Relaxed structures: P6/mmm NbAu2(10-10) on Cmcm Al2TiO5(010)

8 cells of NbAu2(10-10) on 3 of Al2TiO5(010), with [1-219] along [001]; the film is strained by +2.5% and −0.4% in the plane and −0.7% along its normal. The learned potential PET-MAD placed the film on the substrate, for up to three pairs of terminations. DFT then relaxed up to 6 Å on each side of the interface, with the rest of the substrate held and the rest of the film rigid, and the same atoms of each slab alone.

The strained slab of P6/mmm NbAu2(10-10) alone (48 Au and 24 Nb atoms), relaxed in r2SCAN+rVV10:
72
Lattice="0 9.6411 0 -10.7704 0 0 0 0 24" pbc="T T F"
Au -7.49 1.348 7.004
Au -2.104 1.348 7.004
Au -8.836 3.758 7.005
Au -3.451 3.759 7.004
Au -10.183 6.169 7.005
Au -4.797 6.169 7.004
Au -6.144 8.579 7.004
Au -0.758 8.579 7.004
Au -10.187 1.36 7.941
Au -4.802 1.36 7.939
Au -6.148 3.77 7.94
Au -0.763 3.771 7.941
Au -7.494 6.18 7.94
Au -2.11 6.181 7.941
Au -8.841 8.591 7.941
Au -3.456 8.591 7.94
Nb -6.807 0.133 9.469
Nb -1.422 0.133 9.469
Nb -8.153 2.543 9.469
Nb -2.768 2.543 9.469
Nb -9.5 4.953 9.469
Nb -4.115 4.953 9.469
Nb -5.46 7.363 9.469
Nb -0.076 7.363 9.469
Au -9.499 0.13 10.601
Au -4.114 0.13 10.601
Au -5.46 2.541 10.601
Au -0.075 2.541 10.602
Au -6.806 4.951 10.601
Au -1.421 4.951 10.601
Au -8.152 7.361 10.601
Au -2.767 7.361 10.601
Au -7.481 1.339 11.987
Au -2.096 1.339 11.987
Au -8.828 3.749 11.987
Au -3.443 3.749 11.987
Au -10.174 6.159 11.987
Au -4.789 6.159 11.987
Au -6.135 8.57 11.987
Au -0.75 8.57 11.987
Nb -10.172 1.333 13.34
Nb -4.787 1.333 13.34
Nb -6.133 3.744 13.34
Nb -0.748 3.744 13.34
Nb -7.479 6.154 13.34
Nb -2.094 6.154 13.34
Nb -8.825 8.564 13.34
Nb -3.44 8.564 13.34
Au -7.478 1.333 14.63
Au -2.093 1.333 14.63
Au -8.824 3.743 14.63
Au -3.439 3.743 14.63
Au -10.171 6.153 14.63
Au -4.785 6.153 14.63
Au -6.132 8.564 14.63
Au -0.747 8.564 14.63
Au -9.496 0.128 16.267
Au -4.111 0.128 16.267
Au -5.457 2.538 16.267
Au -0.072 2.538 16.267
Au -6.804 4.948 16.267
Au -1.418 4.948 16.267
Au -8.15 7.358 16.267
Au -2.765 7.358 16.267
Nb -6.803 0.122 17.03
Nb -1.418 0.122 17.03
Nb -8.149 2.533 17.03
Nb -2.764 2.533 17.03
Nb -9.495 4.943 17.03
Nb -4.11 4.943 17.03
Nb -5.457 7.353 17.03
Nb -0.071 7.353 17.03
